Relaxed structures from a DFT study of NH adsorbed on amorphous SiO2 with 4.1 OH per nm²

They can include metastable forms and reference structures, such as a clean host or a free molecule. Learned potentials proposed many of the starting structures, and made any amorphous part.

A slab (H13NO60Si29), relaxed in r2SCAN+rVV10 with the first 34 atoms held:
103
Lattice="12.0481 0 0 -0.1842 12.0409 0 0 0 28" pbc="T T F"
H 6.495 8.504 5
H 1.397 2.37 5.221
H 5.891 4.253 5.189
H 11.44 11.547 5.236
O 0.269 11.591 5.618
O 0.771 2.226 5.933
O 8.161 3.645 6.092
H 10.633 4.226 6.212
Si 6.606 3.958 6.436
Si 6.571 8.685 6.449
Si 0.771 0.764 6.654
O 7.192 10.182 6.744
H 2.94 4.14 6.884
Si 9.444 3.98 7.027
O 5.941 2.668 7.147
O 7.549 7.546 7.092
O 5.076 8.57 7.086
O 2.237 0.405 7.21
O 6.488 5.182 7.481
O 9.145 0.083 7.704
O 11.695 0.874 7.784
O 9.067 5.368 7.81
O 3.884 10.753 7.875
O 9.703 2.679 7.951
Si 7.654 6.183 7.968
Si 7.948 10.878 8
Si 3.326 0.06 8.346
Si 10.2 1.178 8.301
Si 4.285 9.267 8.312
O 8.806 9.659 8.647
O 2.967 8.441 8.835
O 6.863 11.426 9.101
O 5.329 9.28 9.562
O 2.308 11.819 9.685
Si 3.017 4.297 8.33
O 3.018 5.894 8.46
O 4.469 1.165 8.659
Si 5.368 2.513 8.669
O 4.38 3.742 8.989
O 1.8 3.616 9.164
O 7.319 6.441 9.527
Si 2.867 7.022 9.572
O 6.531 2.624 9.802
O 10.364 1.096 9.901
Si 9.193 9.471 10.215
O 1.422 6.784 10.287
O 10.68 10.003 10.492
O 11.721 3.286 10.567
O 4.14 7.032 10.584
Si 1.29 3.309 10.669
O 9.013 7.959 10.719
Si 7.111 11.495 10.708
O 9.038 3.182 10.781
Si 10.44 2.361 10.913
Si 4.978 8.402 10.917
O 7.983 0.865 11.008
Si 7.601 2.432 11.012
Si 7.668 7.071 10.971
Si 2.016 0.284 11.14
O 8.179 10.36 11.103
O 1.948 1.919 11.215
O 0.339 11.79 11.366
O 6.419 7.992 11.499
O 1.665 4.563 11.674
Si 1.184 6.118 11.743
O 5.878 11.342 11.744
Si 11.427 10.585 11.797
O 3.974 9.256 11.853
O 7.963 5.998 12.117
O 11.687 6.135 12.318
O 0.239 9.312 12.329
O 2.771 11.627 12.264
O 10.728 1.835 12.409
O 7.098 2.737 12.51
O 1.932 7.162 12.747
O 10.382 11.219 12.88
Si 3.391 10.29 12.955
Si 1.18 8.486 13.355
Si 5.972 11.29 13.403
Si 10.298 0.685 13.479
H 8.02 10.395 13.546
H 11.435 3.807 13.572
Si 8.229 6.218 13.735
Si 11.151 6.73 13.726
O 8.743 0.949 13.777
O 9.644 7.153 13.755
Si 7.38 1.874 13.893
O 2.291 9.511 13.879
O 7.128 10.253 13.879
O 4.58 10.687 13.943
O 6.233 0.736 13.986
H 6.992 8.064 14.161
H 9.945 4.188 14.346
O 7.078 7.133 14.401
O 0.099 7.816 14.397
N 10.992 3.968 14.477
O 8.568 4.889 14.484
O 11.239 0.8 14.784
O 11.49 5.347 14.789
H 7.761 3.72 15.001
H 11.25 1.648 15.24
O 7.359 2.805 15.171
H 11.381 5.451 15.746

A slab (H13NO60Si29), relaxed in r2SCAN+rVV10 with the first 34 atoms held:
103
Lattice="12.0481 0 0 -0.1842 12.0409 0 0 0 28" pbc="T T F"
H 6.495 8.504 5
H 1.397 2.37 5.221
H 5.891 4.253 5.189
H 11.44 11.547 5.236
O 0.269 11.591 5.618
O 0.771 2.226 5.933
O 8.161 3.645 6.092
H 10.633 4.226 6.212
Si 6.606 3.958 6.436
Si 6.571 8.685 6.449
Si 0.771 0.764 6.654
O 7.192 10.182 6.744
H 2.94 4.14 6.884
Si 9.444 3.98 7.027
O 5.941 2.668 7.147
O 7.549 7.546 7.092
O 5.076 8.57 7.086
O 2.237 0.405 7.21
O 6.488 5.182 7.481
O 9.145 0.083 7.704
O 11.695 0.874 7.784
O 9.067 5.368 7.81
O 3.884 10.753 7.875
O 9.703 2.679 7.951
Si 7.654 6.183 7.968
Si 7.948 10.878 8
Si 3.326 0.06 8.346
Si 10.2 1.178 8.301
Si 4.285 9.267 8.312
O 8.806 9.659 8.647
O 2.967 8.441 8.835
O 6.863 11.426 9.101
O 5.329 9.28 9.562
O 2.308 11.819 9.685
Si 3.081 4.329 8.324
O 3.261 5.924 8.343
O 4.475 1.148 8.65
Si 5.37 2.49 8.653
O 4.403 3.715 9.005
O 1.861 3.788 9.242
O 7.32 6.397 9.54
Si 2.915 6.983 9.478
O 6.554 2.577 9.745
O 10.346 1.148 9.914
O 1.406 6.613 9.966
Si 9.155 9.482 10.24
O 11.736 3.349 10.412
O 4.093 7.053 10.599
O 9.003 3.248 10.69
Si 1.294 3.29 10.676
O 8.981 7.959 10.701
O 10.612 10.003 10.688
Si 7.081 11.533 10.707
Si 10.441 2.489 10.845
Si 4.957 8.409 10.926
Si 7.596 2.473 10.971
Si 7.654 7.064 10.968
Si 1.944 0.229 11.124
O 7.958 0.896 11.091
O 1.895 1.849 11.126
O 8.098 10.352 11.098
O 0.249 11.804 11.388
Si 1.071 6.632 11.539
O 6.397 7.961 11.492
O 5.81 11.399 11.696
O 4.041 9.264 11.931
O 11.602 6.341 12.021
O 1.467 8.123 11.997
Si 11.166 10.829 11.969
N 1.71 4.151 12.133
O 7.986 6.057 12.182
O 2.703 11.585 12.246
O 2.063 5.543 12.253
O 10.696 2.134 12.395
O 7.021 2.914 12.412
H 2.445 3.681 12.646
O 10.004 11.646 12.765
Si 3.36 10.29 12.983
O 11.792 9.83 13.066
Si 5.91 11.399 13.35
Si 0.937 8.8 13.375
H 7.998 10.588 13.445
Si 10.16 1.075 13.485
Si 11.255 6.539 13.618
Si 8.309 6.452 13.74
Si 7.182 2.121 13.842
O 9.782 7.156 13.78
O 7.132 10.445 13.847
O 6.168 0.871 13.86
O 2.238 9.576 13.926
O 4.548 10.785 13.945
O 8.678 1.468 13.957
H 11.876 4.427 14.011
H 7.069 8.312 14.136
O 0.3 7.587 14.25
O 11.272 5.094 14.363
O 7.195 7.392 14.403
O 8.41 5.091 14.63
O 11.215 1.152 14.708
H 9.321 4.791 14.773
O 6.795 3.043 15.085
H 7.254 3.902 15.109
H 10.986 0.775 15.558

A slab (H13NO60Si29), relaxed in r2SCAN+rVV10 with the first 34 atoms held:
103
Lattice="12.0481 0 0 -0.1842 12.0409 0 0 0 28" pbc="T T F"
H 6.495 8.504 5
H 1.397 2.37 5.221
H 5.891 4.253 5.189
H 11.44 11.547 5.236
O 0.269 11.591 5.618
O 0.771 2.226 5.933
O 8.161 3.645 6.092
H 10.633 4.226 6.212
Si 6.606 3.958 6.436
Si 6.571 8.685 6.449
Si 0.771 0.764 6.654
O 7.192 10.182 6.744
H 2.94 4.14 6.884
Si 9.444 3.98 7.027
O 5.941 2.668 7.147
O 7.549 7.546 7.092
O 5.076 8.57 7.086
O 2.237 0.405 7.21
O 6.488 5.182 7.481
O 9.145 0.083 7.704
O 11.695 0.874 7.784
O 9.067 5.368 7.81
O 3.884 10.753 7.875
O 9.703 2.679 7.951
Si 7.654 6.183 7.968
Si 7.948 10.878 8
Si 3.326 0.06 8.346
Si 10.2 1.178 8.301
Si 4.285 9.267 8.312
O 8.806 9.659 8.647
O 2.967 8.441 8.835
O 6.863 11.426 9.101
O 5.329 9.28 9.562
O 2.308 11.819 9.685
Si 3.021 4.294 8.327
O 3.017 5.891 8.452
O 4.469 1.166 8.659
Si 5.366 2.515 8.667
O 4.391 3.751 8.987
O 1.818 3.58 9.147
O 7.323 6.413 9.538
Si 2.851 7.017 9.566
O 6.528 2.618 9.806
O 10.35 1.098 9.901
Si 9.189 9.475 10.221
O 1.404 6.77 10.263
O 11.732 3.289 10.523
O 10.669 9.998 10.535
O 4.131 7.027 10.574
Si 1.301 3.302 10.658
O 8.995 7.96 10.713
Si 7.103 11.498 10.706
O 9.037 3.194 10.751
Si 10.45 2.384 10.889
Si 4.958 8.399 10.91
O 7.965 0.868 11.046
Si 7.61 2.443 11.004
Si 7.653 7.08 10.967
Si 2.005 0.269 11.143
O 8.17 10.365 11.105
O 1.934 1.903 11.218
O 0.332 11.765 11.379
O 6.404 7.995 11.487
O 1.704 4.558 11.636
Si 1.18 6.105 11.731
O 5.855 11.337 11.722
Si 11.42 10.571 11.845
O 3.97 9.253 11.854
O 7.939 6.058 12.18
O 11.714 6.094 12.331
O 2.754 11.608 12.272
O 10.721 1.862 12.382
O 0.196 9.305 12.419
O 7.139 2.786 12.514
O 1.956 7.167 12.694
O 10.382 11.255 12.92
Si 3.364 10.264 12.964
Si 1.162 8.424 13.388
Si 5.944 11.3 13.374
Si 10.31 0.74 13.459
H 8.027 10.479 13.554
Si 8.244 6.496 13.732
O 9.73 7.176 13.748
O 8.769 1.006 13.839
Si 11.203 6.535 13.83
O 6.238 0.754 13.938
Si 7.384 1.889 13.872
O 2.283 9.471 13.887
O 7.131 10.295 13.862
O 4.568 10.691 13.936
H 7.061 8.405 14.112
O 7.137 7.469 14.352
O 0.164 7.677 14.433
H 11.345 4.331 14.54
O 8.321 5.159 14.662
O 11.278 0.882 14.773
O 11.126 5.236 14.812
H 9.222 5.009 14.994
H 7.519 3.744 15.06
O 7.3 2.797 15.18
N 11.264 2.241 15.297
H 0.129 2.298 15.742
H 10.596 2.198 16.066

A slab (H13NO60Si29, net moment 2 μB), relaxed in r2SCAN+rVV10 with the first 34 atoms held:
103
Lattice="12.0481 0 0 -0.1842 12.0409 0 0 0 28" pbc="T T F"
H 6.495 8.504 5
H 1.397 2.37 5.221
H 5.891 4.253 5.189
H 11.44 11.547 5.236
O 0.269 11.591 5.618
O 0.771 2.226 5.933
O 8.161 3.645 6.092
H 10.633 4.226 6.212
Si 6.606 3.958 6.436
Si 6.571 8.685 6.449
Si 0.771 0.764 6.654
O 7.192 10.182 6.744
H 2.94 4.14 6.884
Si 9.444 3.98 7.027
O 5.941 2.668 7.147
O 7.549 7.546 7.092
O 5.076 8.57 7.086
O 2.237 0.405 7.21
O 6.488 5.182 7.481
O 9.145 0.083 7.704
O 11.695 0.874 7.784
O 9.067 5.368 7.81
O 3.884 10.753 7.875
O 9.703 2.679 7.951
Si 7.654 6.183 7.968
Si 7.948 10.878 8
Si 3.326 0.06 8.346
Si 10.2 1.178 8.301
Si 4.285 9.267 8.312
O 8.806 9.659 8.647
O 2.967 8.441 8.835
O 6.863 11.426 9.101
O 5.329 9.28 9.562
O 2.308 11.819 9.685
Si 3.015 4.295 8.33
O 3.015 5.891 8.457
O 4.472 1.164 8.66
Si 5.366 2.515 8.668
O 4.384 3.746 8.988
O 1.807 3.597 9.16
O 7.32 6.419 9.536
Si 2.853 7.019 9.57
O 6.531 2.624 9.805
O 10.348 1.09 9.902
Si 9.2 9.473 10.214
O 1.409 6.781 10.275
O 10.688 9.99 10.498
O 11.73 3.267 10.556
O 4.136 7.028 10.576
Si 1.297 3.307 10.673
O 9.001 7.959 10.713
Si 7.108 11.489 10.705
O 9.045 3.178 10.776
Si 10.452 2.353 10.921
Si 4.96 8.402 10.911
O 7.959 0.862 11.044
Si 7.61 2.436 11.005
Si 7.654 7.085 10.963
Si 2.013 0.279 11.143
O 8.183 10.363 11.102
O 1.953 1.913 11.219
O 0.338 11.779 11.371
O 6.407 8 11.49
O 1.687 4.569 11.653
Si 1.179 6.12 11.743
O 5.866 11.317 11.726
O 3.966 9.256 11.849
Si 11.429 10.571 11.811
O 7.936 6.052 12.17
O 11.713 6.141 12.346
O 2.769 11.621 12.268
O 10.717 1.817 12.41
O 0.23 9.31 12.363
O 7.127 2.769 12.515
O 1.964 7.17 12.716
O 10.367 11.22 12.871
Si 3.372 10.275 12.958
Si 1.175 8.454 13.369
Si 5.955 11.277 13.378
Si 10.31 0.682 13.491
H 8.028 10.428 13.527
Si 8.234 6.467 13.726
O 8.753 0.966 13.83
Si 11.195 6.61 13.833
O 9.702 7.186 13.751
O 6.23 0.732 13.945
Si 7.382 1.858 13.861
O 2.287 9.495 13.884
O 7.139 10.268 13.865
O 4.578 10.673 13.938
H 7.028 8.343 14.14
O 7.11 7.405 14.37
O 0.155 7.751 14.424
O 8.346 5.115 14.63
O 11.236 0.775 14.803
O 11.096 5.322 14.834
H 9.26 4.924 14.9
H 7.514 3.731 15.011
H 11.855 4.759 14.997
O 7.297 2.785 15.166
H 10.964 1.405 15.488
N 9.835 2.553 16.588
H 8.866 2.677 16.928

A slab (H13NO60Si29), relaxed in r2SCAN+rVV10 with the first 34 atoms held:
103
Lattice="12.0481 0 0 -0.1842 12.0409 0 0 0 28" pbc="T T F"
H 6.495 8.504 5
H 1.397 2.37 5.221
H 5.891 4.253 5.189
H 11.44 11.547 5.236
O 0.269 11.591 5.618
O 0.771 2.226 5.933
O 8.161 3.645 6.092
H 10.633 4.226 6.212
Si 6.606 3.958 6.436
Si 6.571 8.685 6.449
Si 0.771 0.764 6.654
O 7.192 10.182 6.744
H 2.94 4.14 6.884
Si 9.444 3.98 7.027
O 5.941 2.668 7.147
O 7.549 7.546 7.092
O 5.076 8.57 7.086
O 2.237 0.405 7.21
O 6.488 5.182 7.481
O 9.145 0.083 7.704
O 11.695 0.874 7.784
O 9.067 5.368 7.81
O 3.884 10.753 7.875
O 9.703 2.679 7.951
Si 7.654 6.183 7.968
Si 7.948 10.878 8
Si 3.326 0.06 8.346
Si 10.2 1.178 8.301
Si 4.285 9.267 8.312
O 8.806 9.659 8.647
O 2.967 8.441 8.835
O 6.863 11.426 9.101
O 5.329 9.28 9.562
O 2.308 11.819 9.685
Si 2.998 4.284 8.334
O 3.003 5.881 8.463
O 4.471 1.16 8.655
Si 5.356 2.513 8.656
O 4.368 3.735 8.992
O 1.786 3.57 9.152
O 7.322 6.42 9.535
Si 2.87 7.016 9.574
O 6.551 2.617 9.751
O 10.304 1.07 9.901
Si 9.197 9.485 10.224
O 1.451 6.765 10.315
O 10.69 9.96 10.549
O 11.714 3.212 10.583
O 4.164 7.027 10.563
Si 1.284 3.262 10.666
O 8.993 7.972 10.716
Si 7.101 11.517 10.707
O 9.028 3.175 10.806
Si 10.415 2.32 10.928
Si 4.975 8.404 10.913
Si 7.566 2.475 11.003
Si 7.657 7.086 10.962
Si 1.993 0.247 11.145
O 7.903 0.898 11.133
O 8.202 10.411 11.096
O 1.936 1.876 11.222
O 0.315 11.737 11.358
O 6.421 8.009 11.494
O 1.699 4.506 11.647
O 5.833 11.323 11.691
Si 1.23 6.061 11.761
Si 11.598 10.396 11.805
O 3.989 9.242 11.871
O 0.564 9.164 12.091
O 7.944 6.053 12.163
O 11.752 6.113 12.33
O 2.741 11.589 12.275
O 10.65 1.731 12.402
O 6.959 2.932 12.426
O 2.06 7.024 12.786
Si 3.391 10.27 12.97
Si 1.297 8.375 13.316
O 10.9 10.651 13.269
Si 5.948 11.357 13.343
H 8.042 10.626 13.466
Si 8.254 6.467 13.716
O 9.726 7.172 13.733
N 9.743 11.431 13.653
Si 10.116 1.146 13.788
Si 11.224 6.609 13.802
O 7.16 10.396 13.831
O 6.232 0.829 13.853
Si 7.106 2.181 13.876
O 2.348 9.441 13.909
O 4.585 10.743 13.933
O 8.655 1.715 14.14
H 7.073 8.368 14.085
O 0.159 7.805 14.327
O 7.153 7.442 14.356
O 8.312 5.11 14.616
H 9.53 11.026 14.563
H 11.836 4.664 14.82
O 11.155 5.34 14.829
O 11.219 1.628 14.881
H 9.2 4.892 14.935
O 6.553 3.094 15.066
H 7.002 3.953 15.128
H 11.165 1.3 15.78

A slab (H13NO60Si29), relaxed in r2SCAN+rVV10 with the first 34 atoms held:
103
Lattice="12.0481 0 0 -0.1842 12.0409 0 0 0 28" pbc="T T F"
H 6.495 8.504 5
H 1.397 2.37 5.221
H 5.891 4.253 5.189
H 11.44 11.547 5.236
O 0.269 11.591 5.618
O 0.771 2.226 5.933
O 8.161 3.645 6.092
H 10.633 4.226 6.212
Si 6.606 3.958 6.436
Si 6.571 8.685 6.449
Si 0.771 0.764 6.654
O 7.192 10.182 6.744
H 2.94 4.14 6.884
Si 9.444 3.98 7.027
O 5.941 2.668 7.147
O 7.549 7.546 7.092
O 5.076 8.57 7.086
O 2.237 0.405 7.21
O 6.488 5.182 7.481
O 9.145 0.083 7.704
O 11.695 0.874 7.784
O 9.067 5.368 7.81
O 3.884 10.753 7.875
O 9.703 2.679 7.951
Si 7.654 6.183 7.968
Si 7.948 10.878 8
Si 3.326 0.06 8.346
Si 10.2 1.178 8.301
Si 4.285 9.267 8.312
O 8.806 9.659 8.647
O 2.967 8.441 8.835
O 6.863 11.426 9.101
O 5.329 9.28 9.562
O 2.308 11.819 9.685
Si 3.02 4.294 8.327
O 3.015 5.891 8.452
O 4.469 1.166 8.659
Si 5.365 2.515 8.667
O 4.389 3.751 8.987
O 1.816 3.58 9.147
O 7.322 6.413 9.538
Si 2.85 7.017 9.567
O 6.528 2.621 9.805
O 10.35 1.098 9.901
Si 9.189 9.476 10.221
O 1.404 6.771 10.265
O 11.732 3.288 10.526
O 10.669 9.998 10.535
O 4.131 7.027 10.574
Si 1.301 3.302 10.658
O 8.995 7.961 10.713
Si 7.102 11.498 10.706
O 9.038 3.194 10.752
Si 10.45 2.383 10.89
Si 4.958 8.399 10.91
O 7.964 0.869 11.043
Si 7.609 2.444 11.003
Si 7.652 7.08 10.967
Si 2.005 0.269 11.143
O 8.171 10.367 11.106
O 1.935 1.903 11.218
O 0.332 11.765 11.377
O 6.404 7.995 11.487
O 1.705 4.558 11.636
Si 1.181 6.104 11.732
O 5.855 11.339 11.723
Si 11.422 10.569 11.844
O 3.97 9.253 11.853
O 7.938 6.058 12.18
O 11.715 6.093 12.332
O 2.753 11.607 12.272
O 10.72 1.859 12.383
O 0.2 9.303 12.414
O 7.137 2.786 12.512
O 1.958 7.165 12.697
O 10.388 11.251 12.923
Si 3.364 10.263 12.964
Si 1.163 8.423 13.388
Si 5.942 11.302 13.376
Si 10.306 0.736 13.459
H 8.025 10.487 13.566
Si 8.243 6.498 13.731
O 9.729 7.178 13.746
O 8.761 0.993 13.826
Si 11.202 6.536 13.83
O 6.231 0.757 13.939
Si 7.383 1.886 13.869
O 2.283 9.47 13.888
O 7.129 10.298 13.865
O 4.567 10.691 13.936
H 7.061 8.407 14.112
O 7.137 7.47 14.352
O 0.162 7.679 14.432
H 11.339 4.333 14.545
O 8.321 5.161 14.661
O 11.255 0.888 14.786
O 11.124 5.24 14.815
H 9.223 5.013 14.994
H 7.528 3.743 15.055
O 7.316 2.794 15.178
N 11.194 2.244 15.316
H 0.026 2.305 15.822
H 10.475 2.192 16.038

A slab (H13NO60Si29, net moment 2 μB), relaxed in r2SCAN+rVV10 with the first 34 atoms held:
103
Lattice="12.0481 0 0 -0.1842 12.0409 0 0 0 28" pbc="T T F"
H 6.495 8.504 5
H 1.397 2.37 5.221
H 5.891 4.253 5.189
H 11.44 11.547 5.236
O 0.269 11.591 5.618
O 0.771 2.226 5.933
O 8.161 3.645 6.092
H 10.633 4.226 6.212
Si 6.606 3.958 6.436
Si 6.571 8.685 6.449
Si 0.771 0.764 6.654
O 7.192 10.182 6.744
H 2.94 4.14 6.884
Si 9.444 3.98 7.027
O 5.941 2.668 7.147
O 7.549 7.546 7.092
O 5.076 8.57 7.086
O 2.237 0.405 7.21
O 6.488 5.182 7.481
O 9.145 0.083 7.704
O 11.695 0.874 7.784
O 9.067 5.368 7.81
O 3.884 10.753 7.875
O 9.703 2.679 7.951
Si 7.654 6.183 7.968
Si 7.948 10.878 8
Si 3.326 0.06 8.346
Si 10.2 1.178 8.301
Si 4.285 9.267 8.312
O 8.806 9.659 8.647
O 2.967 8.441 8.835
O 6.863 11.426 9.101
O 5.329 9.28 9.562
O 2.308 11.819 9.685
Si 3.017 4.296 8.329
O 3.019 5.893 8.453
O 4.472 1.164 8.66
Si 5.367 2.515 8.669
O 4.386 3.747 8.988
O 1.809 3.598 9.157
O 7.322 6.418 9.537
Si 2.85 7.018 9.568
O 6.529 2.624 9.81
O 10.353 1.096 9.902
Si 9.199 9.474 10.215
O 1.403 6.775 10.266
O 11.729 3.28 10.546
O 10.685 9.995 10.503
O 4.131 7.027 10.575
Si 1.297 3.312 10.669
O 8.999 7.961 10.715
Si 7.109 11.492 10.704
O 9.043 3.182 10.773
Si 10.453 2.366 10.912
Si 4.957 8.401 10.909
O 7.967 0.863 11.033
Si 7.611 2.435 11.009
Si 7.653 7.085 10.964
Si 2.015 0.282 11.144
O 8.182 10.363 11.103
O 1.945 1.915 11.215
O 0.344 11.773 11.384
O 6.403 7.997 11.49
O 1.688 4.572 11.649
Si 1.176 6.123 11.739
O 5.868 11.322 11.726
O 3.965 9.257 11.847
Si 11.432 10.565 11.819
O 7.936 6.057 12.174
O 2.783 11.633 12.265
O 10.728 1.831 12.402
O 11.714 6.141 12.352
O 0.221 9.301 12.374
O 7.137 2.758 12.522
O 1.966 7.181 12.696
O 10.371 11.218 12.886
Si 3.374 10.281 12.955
Si 1.184 8.45 13.375
Si 5.958 11.278 13.378
Si 10.311 0.699 13.47
H 8.029 10.438 13.497
Si 8.24 6.477 13.727
O 8.752 0.929 13.805
Si 11.2 6.61 13.841
O 9.707 7.194 13.754
Si 7.393 1.849 13.873
O 2.277 9.517 13.877
O 7.149 10.266 13.854
O 4.585 10.664 13.937
O 6.233 0.728 13.951
H 7.077 8.387 14.115
O 7.113 7.443 14.347
O 0.162 7.75 14.43
O 8.325 5.14 14.649
O 11.265 0.956 14.751
O 11.092 5.327 14.843
H 4.923 7.143 14.942
H 11.86 4.786 15.038
H 9.228 4.951 14.956
H 7.537 3.703 15.063
N 3.903 7.077 15.138
O 7.33 2.756 15.181
H 11.203 0.373 15.509
